Relaxed structures: Pm-3m LaPb3(110) on P21/m MoTe2(001)

4 cells of LaPb3(110) on 6 of MoTe2(001), with [1-10] along [010]; the film is strained by +0.5% and −3.5% in the plane and +2.2% along its normal. The learned potential PET-MAD placed the film on the substrate, for up to three pairs of terminations. DFT then relaxed up to 6 Å on each side of the interface, with the rest of the substrate held and the rest of the film rigid, and the same atoms of each slab alone.

The interface (16 La, 24 Mo, 48 Pb and 48 Te atoms), relaxed in r2SCAN+rVV10:
136
Lattice="6.9945 0 0 0 18.9923 0 0 0 40.32" pbc="T T F"
Te 0.879 5.041 7.249
Te 4.376 5.041 7.249
Te 0.879 11.372 7.249
Te 4.376 11.372 7.249
Te 0.879 17.703 7.249
Te 4.376 17.703 7.249
Te 2.625 1.897 7.819
Te 6.122 1.897 7.819
Te 2.625 8.228 7.819
Te 6.122 8.228 7.819
Te 2.625 14.559 7.819
Te 6.122 14.559 7.819
Mo 2.627 4.376 9.2
Mo 6.124 4.376 9.2
Mo 2.627 10.707 9.2
Mo 6.124 10.707 9.2
Mo 2.627 17.038 9.2
Mo 6.124 17.038 9.2
Mo 0.874 0.332 9.4
Mo 4.371 0.332 9.4
Mo 0.874 6.663 9.4
Mo 4.371 6.663 9.4
Mo 0.874 12.994 9.4
Mo 4.371 12.994 9.4
Te 0.876 2.803 10.749
Te 4.373 2.803 10.749
Te 0.876 9.134 10.749
Te 4.373 9.134 10.749
Te 0.876 15.465 10.749
Te 4.373 15.465 10.749
Te 2.623 5.999 11.349
Te 6.12 5.999 11.349
Te 2.623 12.33 11.349
Te 6.12 12.33 11.349
Te 2.623 18.66 11.349
Te 6.12 18.66 11.349
Te 6.123 3.35 14.31
Te 2.607 15.995 14.324
Te 6.114 15.996 14.319
Te 2.611 3.367 14.381
Te 2.626 9.751 14.424
Te 6.106 9.766 14.381
Te 0.878 0.223 14.877
Te 4.349 0.244 14.925
Te 0.877 6.53 14.896
Te 4.356 6.519 14.887
Te 0.874 12.827 14.925
Te 4.37 12.874 15.004
Mo 4.364 16.71 16.247
Mo 0.807 4.031 16.304
Mo 4.428 4.013 16.289
Mo 0.855 16.715 16.255
Mo 6.095 8.038 16.421
Mo 0.846 10.368 16.364
Mo 4.393 10.388 16.38
Mo 6.165 1.735 16.456
Mo 2.552 1.758 16.507
Mo 2.636 8.063 16.489
Mo 2.53 14.391 16.485
Mo 6.218 14.388 16.466
Te 2.624 5.559 17.724
Te 2.61 18.263 17.725
Te 6.105 5.599 17.811
Te 6.115 18.255 17.784
Te 2.604 11.931 17.889
Te 6.131 11.913 18.003
Te 4.379 15.105 18.341
Te 0.841 8.625 18.411
Te 4.388 8.636 18.426
Te 0.874 15.187 18.436
Te 0.823 2.414 18.507
Te 4.392 2.385 18.454
Pb 2.581 0.034 20.803
Pb 2.593 4.886 20.807
La 6.078 0.27 20.896
La 6.092 4.719 20.967
La 6.107 9.752 21.009
Pb 2.602 9.926 21.003
La 6.083 14.238 20.99
Pb 2.604 14.103 21.073
Pb 0.919 7.255 22.474
Pb 4.272 7.258 22.475
Pb 0.906 16.725 22.475
Pb 4.262 16.726 22.474
Pb 0.908 2.477 22.69
Pb 4.263 2.481 22.684
Pb 0.876 11.996 22.795
Pb 4.314 11.986 22.799
La 2.588 0.086 24.497
Pb 6.085 0.09 24.458
La 2.588 4.895 24.484
Pb 6.084 4.888 24.466
Pb 6.09 9.538 24.498
La 2.59 9.572 24.549
Pb 6.088 14.431 24.518
La 2.591 14.393 24.582
Pb 0.841 2.492 26.222
Pb 4.338 2.492 26.222
Pb 0.841 7.24 26.222
Pb 4.338 7.24 26.222
Pb 0.841 11.988 26.222
Pb 4.338 11.988 26.222
Pb 0.841 16.736 26.222
Pb 4.338 16.736 26.222
Pb 2.59 0.118 28
La 6.087 0.118 28
Pb 2.59 4.866 28
La 6.087 4.866 28
Pb 2.59 9.614 28
La 6.087 9.614 28
Pb 2.59 14.362 28
La 6.087 14.362 28
Pb 0.838 2.495 29.769
Pb 4.365 2.493 29.777
Pb 0.838 7.243 29.769
Pb 4.365 7.241 29.777
Pb 0.838 11.991 29.769
Pb 4.365 11.989 29.777
Pb 0.838 16.739 29.769
Pb 4.365 16.737 29.777
La 2.592 0.12 31.418
La 2.592 4.869 31.418
La 2.592 9.617 31.418
La 2.592 14.365 31.418
Pb 6.1 0.118 31.72
Pb 6.1 4.866 31.72
Pb 6.1 9.614 31.72
Pb 6.1 14.362 31.72
Pb 0.711 2.495 33.267
Pb 4.491 2.497 33.261
Pb 0.711 7.243 33.267
Pb 4.491 7.245 33.261
Pb 0.711 11.991 33.267
Pb 4.491 11.993 33.261
Pb 0.711 16.739 33.267
Pb 4.491 16.741 33.261

The strained slab of Pm-3m LaPb3(110) alone (16 La and 48 Pb atoms), relaxed in r2SCAN+rVV10:
64
Lattice="6.9945 0 0 0 18.9923 0 0 0 25.6" pbc="T T F"
Pb 2.581 0.177 6.546
Pb 2.581 4.925 6.546
Pb 2.582 9.673 6.546
Pb 2.582 14.422 6.546
La 6.079 0.178 7.06
La 6.079 4.926 7.06
La 6.08 9.674 7.06
La 6.08 14.422 7.06
Pb 0.977 2.552 8.337
Pb 4.191 2.553 8.338
Pb 0.977 7.3 8.336
Pb 4.192 7.301 8.339
Pb 0.977 12.049 8.336
Pb 4.192 12.049 8.339
Pb 0.977 16.797 8.336
Pb 4.192 16.797 8.338
La 2.587 0.178 10.252
La 2.587 4.927 10.251
La 2.586 9.674 10.252
La 2.587 14.423 10.252
Pb 6.083 0.178 10.362
Pb 6.083 4.926 10.362
Pb 6.083 9.675 10.362
Pb 6.083 14.422 10.362
Pb 0.84 2.552 12.01
Pb 4.337 2.552 12.01
Pb 0.84 7.3 12.01
Pb 4.337 7.3 12.01
Pb 0.84 12.048 12.01
Pb 4.337 12.048 12.01
Pb 0.84 16.797 12.01
Pb 4.337 16.797 12.01
Pb 2.589 0.178 13.789
La 6.086 0.178 13.789
Pb 2.589 4.926 13.789
La 6.086 4.926 13.789
Pb 2.589 9.675 13.789
La 6.086 9.675 13.789
Pb 2.589 14.422 13.789
La 6.086 14.422 13.789
Pb 0.837 2.556 15.557
Pb 4.364 2.554 15.566
Pb 0.837 7.304 15.557
Pb 4.364 7.302 15.566
Pb 4.364 12.05 15.566
Pb 0.837 12.052 15.557
Pb 0.837 16.8 15.557
Pb 4.364 16.798 15.566
La 2.591 0.181 17.206
La 2.591 4.929 17.206
La 2.591 9.677 17.206
La 2.591 14.425 17.206
Pb 6.099 0.179 17.509
Pb 6.099 4.927 17.509
Pb 6.099 9.675 17.509
Pb 6.099 14.423 17.509
Pb 4.49 2.558 19.05
Pb 4.49 7.306 19.05
Pb 4.49 12.054 19.05
Pb 4.49 16.802 19.05
Pb 0.71 2.556 19.056
Pb 0.71 7.304 19.056
Pb 0.71 12.052 19.056
Pb 0.71 16.8 19.056

The interface (16 La, 24 Mo, 48 Pb and 48 Te atoms), relaxed in r2SCAN+rVV10:
136
Lattice="6.9945 0 0 0 18.9923 0 0 0 40.32" pbc="T T F"
Te 2.623 3.628 7.243
Te 6.12 3.628 7.243
Te 2.623 9.959 7.243
Te 6.12 9.959 7.243
Te 2.623 16.29 7.243
Te 6.12 16.29 7.243
Te 0.874 0.441 7.816
Te 4.371 0.441 7.816
Te 0.874 6.771 7.816
Te 4.371 6.771 7.816
Te 0.874 13.102 7.816
Te 4.371 13.102 7.816
Mo 0.876 4.297 9.192
Mo 4.373 4.297 9.192
Mo 0.876 10.628 9.192
Mo 4.373 10.628 9.192
Mo 0.876 16.959 9.192
Mo 4.373 16.959 9.192
Mo 2.621 2.01 9.395
Mo 6.118 2.01 9.395
Mo 2.621 8.34 9.395
Mo 6.118 8.34 9.395
Mo 2.621 14.671 9.395
Mo 6.118 14.671 9.395
Te 2.616 5.863 10.742
Te 6.113 5.863 10.742
Te 2.616 12.194 10.742
Te 6.113 12.194 10.742
Te 2.616 18.525 10.742
Te 6.113 18.525 10.742
Te 0.874 2.672 11.345
Te 4.372 2.672 11.345
Te 0.874 9.003 11.345
Te 4.372 9.003 11.345
Te 0.874 15.334 11.345
Te 4.372 15.334 11.345
Te 4.385 0.044 14.301
Te 0.883 6.385 14.337
Te 4.352 6.372 14.336
Te 0.874 0.014 14.401
Te 0.866 12.627 14.42
Te 4.382 12.605 14.378
Te 2.604 3.16 14.934
Te 6.133 3.201 14.886
Te 2.615 9.565 14.919
Te 2.624 15.877 14.898
Te 6.128 15.882 14.882
Te 6.115 9.517 14.999
Mo 2.621 5.673 16.281
Mo 6.117 5.706 16.258
Mo 2.719 18.378 16.3
Mo 6.038 18.371 16.312
Mo 2.648 12.022 16.36
Mo 6.096 12.001 16.378
Mo 4.394 14.351 16.41
Mo 0.795 1.646 16.508
Mo 4.429 1.664 16.451
Mo 0.962 8.011 16.488
Mo 4.262 8.007 16.47
Mo 0.85 14.336 16.476
Te 0.847 4.134 17.732
Te 0.878 16.843 17.717
Te 4.379 4.141 17.784
Te 4.37 16.788 17.823
Te 0.889 10.465 17.893
Te 4.352 10.486 18
Te 2.649 1.028 18.445
Te 2.617 7.215 18.448
Te 6.104 7.307 18.352
Te 2.646 13.769 18.392
Te 6.098 13.761 18.412
Te 6.068 0.995 18.517
Pb 0.879 3.426 20.816
Pb 0.886 17.556 20.804
La 4.376 3.202 20.919
La 4.393 8.215 20.994
Pb 0.88 12.571 21.035
La 4.369 12.708 21.023
La 4.389 17.727 20.973
Pb 0.881 8.349 21.075
Pb 2.564 5.737 22.495
Pb 6.207 5.733 22.49
Pb 2.561 15.205 22.495
Pb 6.203 15.205 22.492
Pb 2.562 0.984 22.691
Pb 6.202 0.988 22.695
Pb 2.599 10.468 22.799
Pb 6.166 10.477 22.799
La 0.888 3.383 24.511
Pb 4.384 3.378 24.482
Pb 4.382 8.04 24.535
Pb 4.381 12.92 24.517
La 0.888 17.573 24.498
Pb 4.385 17.585 24.486
La 0.886 8.079 24.597
La 0.886 12.892 24.572
Pb 2.637 0.985 26.242
Pb 6.134 0.985 26.242
Pb 2.637 5.733 26.242
Pb 6.134 5.733 26.242
Pb 2.637 10.481 26.242
Pb 6.134 10.481 26.242
Pb 2.637 15.229 26.242
Pb 6.134 15.229 26.242
Pb 0.888 3.359 28.021
La 4.386 3.359 28.021
Pb 0.888 8.107 28.021
La 4.386 8.107 28.021
Pb 0.888 12.855 28.021
La 4.386 12.855 28.021
Pb 0.888 17.603 28.021
La 4.386 17.603 28.021
Pb 2.663 0.986 29.798
Pb 6.131 0.988 29.789
Pb 2.663 5.734 29.798
Pb 6.131 5.736 29.789
Pb 2.663 10.482 29.798
Pb 6.131 10.484 29.789
Pb 2.663 15.231 29.798
Pb 6.131 15.233 29.789
La 0.891 3.362 31.438
La 0.891 8.11 31.438
La 0.891 12.858 31.438
La 0.891 17.606 31.438
Pb 4.398 3.36 31.741
Pb 4.398 8.108 31.741
Pb 4.398 12.856 31.741
Pb 4.398 17.604 31.741
Pb 2.789 0.99 33.282
Pb 6.004 0.989 33.288
Pb 2.789 5.738 33.282
Pb 6.004 5.737 33.288
Pb 2.789 10.486 33.282
Pb 6.004 10.485 33.288
Pb 2.789 15.235 33.282
Pb 6.004 15.233 33.288

The interface (16 La, 24 Mo, 48 Pb and 48 Te atoms), relaxed in r2SCAN+rVV10:
136
Lattice="6.9945 0 0 0 18.9923 0 0 0 40.32" pbc="T T F"
Te 0.879 5.041 6.847
Te 4.376 5.041 6.847
Te 0.879 11.372 6.847
Te 4.376 11.372 6.847
Te 0.879 17.703 6.847
Te 4.376 17.703 6.847
Te 2.625 1.897 7.417
Te 6.122 1.897 7.417
Te 2.625 8.228 7.417
Te 6.122 8.228 7.417
Te 2.625 14.559 7.417
Te 6.122 14.559 7.417
Mo 2.627 4.376 8.797
Mo 6.124 4.376 8.797
Mo 2.627 10.707 8.797
Mo 6.124 10.707 8.797
Mo 2.627 17.038 8.797
Mo 6.124 17.038 8.797
Mo 0.874 0.332 8.997
Mo 4.371 0.332 8.997
Mo 0.874 6.663 8.997
Mo 4.371 6.663 8.997
Mo 0.874 12.994 8.997
Mo 4.371 12.994 8.997
Te 0.876 2.803 10.346
Te 4.373 2.803 10.346
Te 0.876 9.134 10.346
Te 4.373 9.134 10.346
Te 0.876 15.465 10.346
Te 4.373 15.465 10.346
Te 2.623 5.999 10.946
Te 6.12 5.999 10.946
Te 2.623 12.33 10.946
Te 6.12 12.33 10.946
Te 2.623 18.66 10.946
Te 6.12 18.66 10.946
Te 2.622 3.326 13.759
Te 6.124 3.31 13.758
Te 6.08 15.708 13.887
Te 2.635 15.752 13.946
Te 0.847 0.008 14.339
Te 2.641 9.648 14.276
Te 6.136 9.646 14.271
Te 4.385 18.985 14.336
Te 4.387 6.505 14.552
Te 0.885 6.614 14.713
Te 4.383 12.629 14.661
Te 0.89 12.746 14.819
Mo 0.864 3.91 15.723
Mo 4.385 3.861 15.74
Mo 2.64 1.589 15.818
Mo 6.091 1.588 15.846
Mo 0.788 16.52 15.772
Mo 4.434 16.549 15.836
Mo 4.398 10.229 16.246
Mo 0.882 10.256 16.233
Mo 2.83 14.285 16.182
Mo 5.956 14.274 16.185
Mo 2.839 7.946 16.316
Mo 5.935 7.946 16.321
Te 2.594 18.147 17.104
Te 2.647 5.364 17.281
Te 6.102 5.362 17.291
Te 6.14 18.16 17.321
Te 2.678 11.858 17.68
Te 6.109 11.861 17.735
Te 4.365 2.137 17.829
Te 0.878 2.183 17.755
Te 0.876 15.003 17.922
Te 0.89 8.444 18.18
Te 4.401 15.163 18.192
Te 4.38 8.514 18.503
Pb 6.277 4.356 20.139
Pb 2.703 18.479 20.115
Pb 2.499 4.345 20.157
La 4.312 11.255 20.508
Pb 2.086 13.744 20.69
Pb 0.717 10.946 20.99
Pb 0.611 16.458 21.014
Pb 0.902 1.718 21.52
Pb 0.898 6.8 21.481
La 4.397 16.026 21.638
La 4.436 1.925 21.668
La 4.391 6.702 21.752
Pb 6.474 13.553 22.954
Pb 2.599 9.271 23.062
Pb 6.134 9.187 23.224
Pb 2.617 18.415 23.42
Pb 6.155 18.454 23.388
Pb 2.677 4.293 23.475
Pb 6.2 4.326 23.529
Pb 3.015 13.595 23.571
Pb 4.495 11.313 25.111
La 0.962 1.877 25.183
Pb 4.455 1.866 25.187
La 0.964 6.701 25.195
Pb 4.451 6.709 25.188
La 0.962 11.37 25.216
La 0.923 16.07 25.158
Pb 4.462 16.055 25.163
Pb 2.67 4.258 26.93
Pb 6.167 4.258 26.93
Pb 2.67 9.006 26.93
Pb 6.167 9.006 26.93
Pb 2.67 13.754 26.93
Pb 6.167 13.754 26.93
Pb 2.67 18.502 26.93
Pb 6.167 18.502 26.93
Pb 0.948 1.882 28.642
Pb 0.948 6.63 28.642
Pb 0.948 11.378 28.642
Pb 0.948 16.127 28.642
La 4.445 1.884 28.663
La 4.445 6.632 28.663
La 4.445 11.38 28.663
La 4.445 16.128 28.663
Pb 2.687 4.257 30.413
Pb 2.687 9.005 30.413
Pb 2.687 13.754 30.413
Pb 2.687 18.502 30.413
Pb 6.003 4.258 30.525
Pb 6.003 9.007 30.525
Pb 6.003 13.755 30.525
Pb 6.003 18.503 30.525
La 0.966 1.887 32.013
La 0.966 6.635 32.013
La 0.966 11.383 32.013
La 0.966 16.131 32.013
Pb 4.435 1.882 32.605
Pb 4.435 6.63 32.605
Pb 4.435 11.378 32.605
Pb 4.435 16.126 32.605
Pb 6.229 4.262 33.694
Pb 6.229 9.01 33.694
Pb 6.229 13.758 33.694
Pb 6.229 18.506 33.694

The strained slab of Pm-3m LaPb3(110) alone (16 La and 48 Pb atoms), relaxed in r2SCAN+rVV10:
64
Lattice="6.9945 0 0 0 18.9923 0 0 0 26.88" pbc="T T F"
Pb 6.308 4.46 6.568
Pb 2.602 4.422 6.656
Pb 2.656 14.023 6.824
Pb 2.676 18.632 6.761
Pb 0.863 16.355 7.746
Pb 0.927 1.956 7.919
Pb 0.978 6.834 8.05
Pb 0.97 11.685 8.131
La 4.523 2.064 8.439
La 4.484 6.792 8.448
La 4.526 11.703 8.473
La 4.56 16.352 8.478
Pb 2.627 9.297 9.815
Pb 2.709 4.465 9.982
Pb 6.337 4.504 9.953
Pb 6.246 9.232 9.998
Pb 2.599 14.004 9.985
Pb 2.636 18.691 9.969
Pb 6.288 13.987 10.101
Pb 6.264 18.707 10.105
La 1.033 2.13 11.777
Pb 4.531 2.112 11.83
La 1.017 6.861 11.794
Pb 4.502 6.882 11.821
La 1.02 11.566 11.829
Pb 4.494 11.565 11.819
La 1.043 16.362 11.819
Pb 4.538 16.369 11.855
Pb 2.731 4.485 13.548
Pb 6.228 4.485 13.548
Pb 2.731 9.233 13.548
Pb 6.228 9.233 13.548
Pb 2.731 13.981 13.548
Pb 6.228 13.981 13.548
Pb 2.731 18.729 13.548
Pb 6.228 18.729 13.548
Pb 1.009 2.109 15.26
La 4.506 2.111 15.281
Pb 1.009 6.857 15.26
La 4.506 6.859 15.281
Pb 1.009 11.605 15.26
La 4.506 11.607 15.281
Pb 1.009 16.354 15.26
La 4.506 16.355 15.281
Pb 2.749 4.484 17.032
Pb 2.749 9.232 17.032
Pb 2.749 13.98 17.032
Pb 2.749 18.729 17.032
Pb 6.064 4.485 17.143
Pb 6.064 9.233 17.143
Pb 6.064 13.981 17.143
Pb 6.064 18.73 17.143
La 1.027 2.114 18.631
La 1.027 6.862 18.631
La 1.027 11.61 18.631
La 1.027 16.358 18.631
Pb 4.496 2.109 19.224
Pb 4.496 6.857 19.224
Pb 4.496 11.605 19.224
Pb 4.496 16.353 19.224
Pb 6.29 4.489 20.312
Pb 6.29 9.237 20.312
Pb 6.29 13.985 20.312
Pb 6.29 18.733 20.312
